Relaxed structures from a DFT study of the (103)[010] symmetric tilt grain boundary in β-Sn

They can include metastable forms and reference structures, such as a clean host or a free molecule. Learned potentials proposed many of the starting structures, and made any amorphous part.

One form of the boundary (Sn52), relaxed in r2SCAN:
{"group": "Cmce", "cell": {"a": 5.883, "b": 17.936, "c": 28.245}, "sites": [["Sn", "8f", 0, 0.0001, 0.7937], ["Sn", "8f", 0, 0.034, 0.6892], ["Sn", "8f", 0, 0.0544, 0.8986], ["Sn", "8f", 0, 0.0574, 0.579], ["Sn", "8f", 0, 0.0859, 0.0079], ["Sn", "8f", 0, 0.0954, 0.4666], ["Sn", "8f", 0, 0.1185, 0.1192], ["Sn", "8f", 0, 0.1274, 0.3532], ["Sn", "8f", 0, 0.1589, 0.2403], ["Sn", "8f", 0, 0.2009, 0.6815], ["Sn", "8f", 0, 0.203, 0.8471], ["Sn", "8f", 0, 0.226, 0.5734], ["Sn", "8f", 0, 0.2361, 0.954]]}

One form of the boundary (Sn56), relaxed in r2SCAN:
{"group": "Cmce", "cell": {"a": 5.883, "b": 17.936, "c": 30.163}, "sites": [["Sn", "8f", 0, 0.0021, 0.7581], ["Sn", "8f", 0, 0.0343, 0.6536], ["Sn", "8f", 0, 0.0437, 0.874], ["Sn", "8f", 0, 0.0676, 0.5475], ["Sn", "8f", 0, 0.0762, 0.9776], ["Sn", "8f", 0, 0.1013, 0.441], ["Sn", "8f", 0, 0.113, 0.0855], ["Sn", "8f", 0, 0.1347, 0.3395], ["Sn", "8f", 0, 0.1378, 0.187], ["Sn", "8f", 0, 0.159, 0.7923], ["Sn", "8f", 0, 0.1954, 0.6949], ["Sn", "8f", 0, 0.2177, 0.8882], ["Sn", "8f", 0, 0.2182, 0.5928], ["Sn", "8f", 0, 0.2458, 0.9896]]}

One form of the boundary (Sn60), relaxed in r2SCAN:
60
Lattice="5.8834 0 0 -2.9417 8.9679 0 0 0 32.1922" pbc="T T T"
Sn 0 0.196 0.203
Sn 2.942 0.375 0.986
Sn 2.942 3.403 1.351
Sn 0 3.6 2.109
Sn 0 6.616 2.274
Sn 2.942 6.66 2.918
Sn 0 0.796 3.366
Sn 2.942 0.969 4.185
Sn 2.942 4.003 4.403
Sn 0 4.053 5.164
Sn 0 7.052 5.375
Sn 2.942 7.658 5.822
Sn 0 1.534 6.783
Sn 2.942 1.534 7.359
Sn 0 7.658 8.32
Sn 2.942 7.052 8.768
Sn 2.942 4.053 8.978
Sn 0 4.003 9.739
Sn 0 0.969 9.957
Sn 2.942 0.796 10.776
Sn 0 6.66 11.224
Sn 2.942 6.616 11.868
Sn 2.942 3.6 12.033
Sn 0 3.403 12.792
Sn 0 0.375 13.156
Sn 2.942 0.196 13.939
Sn 0 6.121 14.307
Sn 2.942 6.007 15.009
Sn 2.942 2.96 15.229
Sn 0 2.847 15.931
Sn 2.942 8.772 16.3
Sn 0 8.593 17.082
Sn 0 5.565 17.447
Sn 2.942 5.368 18.205
Sn 2.942 2.352 18.37
Sn 0 2.308 19.014
Sn 2.942 8.172 19.462
Sn 0 7.999 20.281
Sn 0 4.965 20.5
Sn 2.942 4.915 21.26
Sn 2.942 1.916 21.471
Sn 0 1.31 21.918
Sn 2.942 7.434 22.879
Sn 0 7.434 23.455
Sn 2.942 1.31 24.416
Sn 0 1.916 24.864
Sn 0 4.915 25.074
Sn 2.942 4.965 25.835
Sn 2.942 7.999 26.053
Sn 0 8.172 26.872
Sn 2.942 2.308 27.32
Sn 0 2.352 27.964
Sn 0 5.368 28.129
Sn 2.942 5.565 28.888
Sn 2.942 8.593 29.252
Sn 0 8.772 30.035
Sn 2.942 2.847 30.404
Sn 0 2.96 31.105
Sn 0 6.007 31.326
Sn 2.942 6.121 32.027

One form of the boundary (Sn112), relaxed in r2SCAN:
112
Lattice="11.7668 0 0 -2.9417 8.9679 0 0 0 30.0043" pbc="T T T"
Sn 7.355 7.251 0.07
Sn 1.483 7.113 0.191
Sn -1.469 7.357 0.884
Sn 4.427 7.362 0.931
Sn 7.396 1.453 1.227
Sn 1.445 1.405 1.338
Sn 4.441 1.551 1.988
Sn 10.283 1.596 2.131
Sn 4.418 4.6 2.347
Sn -1.463 4.659 2.353
Sn 7.358 4.725 2.928
Sn 1.479 4.854 2.944
Sn 7.351 7.766 3.329
Sn 1.488 7.838 3.458
Sn -1.477 7.897 4.1
Sn 4.433 7.989 4.155
Sn 1.504 2.031 4.402
Sn 7.327 2.052 4.492
Sn 10.311 2.216 5.178
Sn 4.401 2.206 5.307
Sn 4.395 5.232 5.417
Sn -1.444 5.204 5.507
Sn 7.364 5.284 5.992
Sn 1.474 4.857 6.12
Sn 1.474 8.364 6.519
Sn 7.344 8.431 6.492
Sn 1.457 0.002 7.09
Sn 4.418 8.624 7.317
Sn 7.45 2.692 7.598
Sn 4.521 2.641 8.321
Sn 1.442 2.741 8.398
Sn 4.416 5.657 8.422
Sn -1.463 6.234 8.382
Sn 10.199 2.835 8.836
Sn 7.34 6.244 8.886
Sn 1.497 6.318 8.861
Sn 10.313 0.062 9.982
Sn 4.4 0.156 10.056
Sn 4.415 8.799 10.467
Sn -1.473 8.544 10.603
Sn -1.511 4.905 11.13
Sn 4.384 5.932 11.409
Sn 1.509 2.417 11.705
Sn 7.311 5.257 11.734
Sn 1.436 5.411 11.749
Sn 7.316 2.29 12.171
Sn 4.337 2.207 12.83
Sn 10.364 2.246 12.832
Sn 7.322 8.1 12.953
Sn 1.481 8.149 13.148
Sn -1.503 7.997 13.637
Sn 4.433 8.001 13.904
Sn 4.4 4.888 14.305
Sn -1.484 5.041 14.316
Sn 1.454 4.773 14.828
Sn 7.346 4.896 14.867
Sn 1.47 1.717 15.072
Sn 7.342 1.855 15.193
Sn 4.398 1.605 15.933
Sn 10.294 1.611 15.887
Sn 1.429 7.515 16.229
Sn 7.38 7.563 16.34
Sn 4.385 7.417 16.99
Sn -1.458 7.372 17.133
Sn 4.407 4.368 17.349
Sn 10.288 4.309 17.355
Sn 7.346 4.114 17.946
Sn 1.467 4.243 17.93
Sn 1.474 1.202 18.332
Sn 7.337 1.13 18.461
Sn 10.302 1.071 19.102
Sn 4.392 0.979 19.157
Sn 7.321 6.937 19.404
Sn 1.498 6.916 19.494
Sn -1.485 6.752 20.18
Sn 4.424 6.762 20.309
Sn 4.43 3.736 20.419
Sn 10.269 3.764 20.51
Sn 1.461 3.684 20.994
Sn 7.352 4.111 21.122
Sn 1.481 0.537 21.495
Sn 7.351 0.604 21.521
Sn 7.368 8.966 22.092
Sn 4.408 0.344 22.319
Sn 1.375 6.275 22.6
Sn 4.304 6.327 23.323
Sn 10.288 2.733 23.384
Sn 4.409 3.311 23.424
Sn 7.383 6.227 23.4
Sn -1.374 6.133 23.838
Sn 1.485 2.724 23.888
Sn 7.328 2.65 23.864
Sn -1.488 8.906 24.984
Sn 4.425 8.811 25.058
Sn 4.41 0.169 25.469
Sn 10.298 0.424 25.605
Sn 10.336 4.063 26.132
Sn 4.442 3.036 26.411
Sn 1.514 3.711 26.736
Sn 7.316 6.551 26.707
Sn 7.39 3.557 26.751
Sn 1.509 6.678 27.173
Sn -1.539 6.722 27.834
Sn 4.488 6.761 27.833
Sn 1.503 0.868 27.955
Sn 7.344 0.819 28.15
Sn 10.328 0.971 28.639
Sn 4.392 0.967 28.906
Sn 10.309 3.927 29.318
Sn 4.425 4.08 29.308
Sn 7.371 4.195 29.83
Sn 1.479 4.071 29.87

One form of the boundary (Sn60), relaxed in r2SCAN:
60
Lattice="5.8834 0 0 -2.9417 8.9679 0 0 0 31.8214" pbc="T T T"
Sn 2.942 8.721 0.182
Sn 0 8.9 0.958
Sn 2.942 2.983 1.314
Sn 0 3.012 2.003
Sn 0 6.09 2.178
Sn 2.942 6.363 2.826
Sn 0 0.36 3.542
Sn 2.942 0.391 4.064
Sn 2.942 3.472 4.366
Sn 0 3.715 5.013
Sn 0 6.654 5.377
Sn 2.942 6.162 5.95
Sn 0 1.192 6.602
Sn 2.942 1.715 7.196
Sn 0 7.797 8.112
Sn 2.942 4.44 8.518
Sn 2.942 7.721 8.639
Sn 0 4.563 9.312
Sn 0 1.571 9.819
Sn 2.942 1.25 10.492
Sn 0 7.144 11.081
Sn 2.942 7.047 11.656
Sn 2.942 4.03 11.765
Sn 0 3.907 12.477
Sn 0 0.843 12.966
Sn 2.942 0.661 13.679
Sn 0 6.571 14.118
Sn 2.942 6.469 14.729
Sn 2.942 3.443 14.941
Sn 0 3.309 15.679
Sn 0 0.247 16.093
Sn 2.942 0.068 16.868
Sn 0 5.985 17.225
Sn 2.942 5.956 17.913
Sn 2.942 2.878 18.089
Sn 0 2.605 18.737
Sn 2.942 8.608 19.452
Sn 0 8.577 19.974
Sn 0 5.496 20.277
Sn 2.942 5.253 20.924
Sn 2.942 2.314 21.287
Sn 0 2.806 21.861
Sn 2.942 7.776 22.513
Sn 0 7.252 23.106
Sn 2.942 1.171 24.023
Sn 0 4.528 24.429
Sn 0 1.247 24.55
Sn 2.942 4.404 25.223
Sn 2.942 7.397 25.73
Sn 0 7.718 26.403
Sn 2.942 1.824 26.991
Sn 0 1.921 27.567
Sn 0 4.938 27.675
Sn 2.942 5.061 28.388
Sn 2.942 8.125 28.877
Sn 0 8.307 29.59
Sn 2.942 2.397 30.029
Sn 0 2.498 30.64
Sn 0 5.525 30.852
Sn 2.942 5.659 31.59

The cleaved cell (Sn60), relaxed in r2SCAN with forces of up to 0.11 eV/Å left:
60
Lattice="5.8834 0 0 -2.9417 8.9679 0 0 0 45.1922" pbc="T T F"
Sn 0.002 8.326 7.213
Sn 2.944 7.344 7.462
Sn 2.944 4.409 7.889
Sn 0.002 3.936 8.557
Sn 0.002 0.971 8.954
Sn 2.944 0.923 9.741
Sn 0.002 6.69 9.735
Sn 2.944 6.661 10.465
Sn 2.944 3.661 10.864
Sn 0.002 3.454 11.629
Sn 0.002 0.438 11.922
Sn 2.944 0.23 12.718
Sn 0.002 6.191 12.946
Sn 2.944 6.09 13.783
Sn 2.944 3.034 13.958
Sn 0.002 2.873 14.748
Sn 2.944 8.82 15.102
Sn 0.002 8.676 15.918
Sn 0.002 5.652 16.074
Sn 2.944 5.475 16.945
Sn 2.944 2.467 17.138
Sn 0.002 2.421 17.806
Sn 2.944 8.293 18.165
Sn 0.002 5.14 19.106
Sn 0.002 8.17 19.051
Sn 2.944 5.046 19.986
Sn 2.944 2.063 20.232
Sn 0.002 1.403 20.716
Sn 2.944 7.542 21.658
Sn 0.002 7.529 22.27
Sn 2.944 1.418 23.156
Sn 0.002 2.005 23.661
Sn 0.002 4.984 23.869
Sn 2.944 5.054 24.759
Sn 2.944 8.087 24.788
Sn 0.002 8.237 25.671
Sn 2.944 2.356 26.081
Sn 0.002 2.42 26.777
Sn 0.002 5.429 26.897
Sn 2.944 5.621 27.783
Sn 2.944 8.622 27.977
Sn 0.002 8.773 28.802
Sn 2.944 2.837 29.14
Sn 0.002 2.999 29.895
Sn 0.002 6.033 30.101
Sn 2.944 6.146 30.892
Sn 0.002 0.215 31.086
Sn 2.944 0.399 31.896
Sn 2.944 3.45 32.287
Sn 0.002 3.595 33.098
Sn 0.002 6.641 33.271
Sn 2.944 6.704 34.038
Sn 0.002 0.741 34.214
Sn 2.944 0.832 35.079
Sn 2.944 3.822 35.378
Sn 0.002 3.694 36.165
Sn 0.002 6.72 36.329
Sn 2.944 6.441 37.024
Sn 0.002 0.867 37.216
Sn 2.944 0.176 37.979

The cleaved cell (Sn60), relaxed in r2SCAN with forces of up to 0.12 eV/Å left:
60
Lattice="5.8834 0 0 -2.9417 8.9679 0 0 0 45.1922" pbc="T T F"
Sn 1.835 1.431 7.274
Sn -0.021 7.635 7.63
Sn 2.917 6.954 8.266
Sn 2.868 3.948 8.502
Sn -0.098 3.907 9.294
Sn -0.185 0.849 9.399
Sn 2.803 0.771 10.143
Sn -0.091 6.67 10.497
Sn 2.856 6.568 11.295
Sn 2.876 3.585 11.531
Sn -0.06 3.361 12.292
Sn 0.041 0.35 12.498
Sn 2.959 0.184 13.468
Sn -0.077 6.132 13.623
Sn 2.874 6.007 14.506
Sn 2.874 2.975 14.645
Sn -0.064 2.845 15.426
Sn 2.879 8.795 15.689
Sn -0.068 8.639 16.538
Sn -0.047 5.626 16.769
Sn 2.892 5.416 17.652
Sn 2.896 2.413 17.805
Sn -0.051 2.376 18.464
Sn 2.901 8.25 18.801
Sn -0.042 8.09 19.715
Sn -0.056 5.064 19.798
Sn 2.881 4.973 20.687
Sn 2.88 1.993 20.905
Sn -0.064 1.338 21.357
Sn 2.89 7.476 22.323
Sn -0.052 7.476 22.869
Sn 2.878 1.338 23.835
Sn -0.061 1.993 24.288
Sn -0.06 4.973 24.505
Sn 2.886 5.064 25.395
Sn 2.9 8.09 25.477
Sn -0.04 8.25 26.391
Sn 2.891 2.376 26.728
Sn -0.046 2.413 27.387
Sn -0.05 5.416 27.54
Sn 2.895 5.626 28.423
Sn 2.873 8.639 28.655
Sn -0.062 8.795 29.503
Sn 2.878 2.845 29.766
Sn -0.068 2.975 30.548
Sn -0.068 6.007 30.686
Sn 2.865 6.132 31.57
Sn 0.017 0.184 31.724
Sn 2.982 0.35 32.694
Sn 2.881 3.361 32.9
Sn -0.066 3.585 33.662
Sn -0.086 6.568 33.897
Sn 2.851 6.67 34.695
Sn -0.139 0.771 35.049
Sn 2.756 0.849 35.793
Sn 2.843 3.907 35.898
Sn -0.074 3.948 36.69
Sn -0.025 6.954 36.926
Sn 2.921 7.635 37.562
Sn 4.776 1.431 37.919
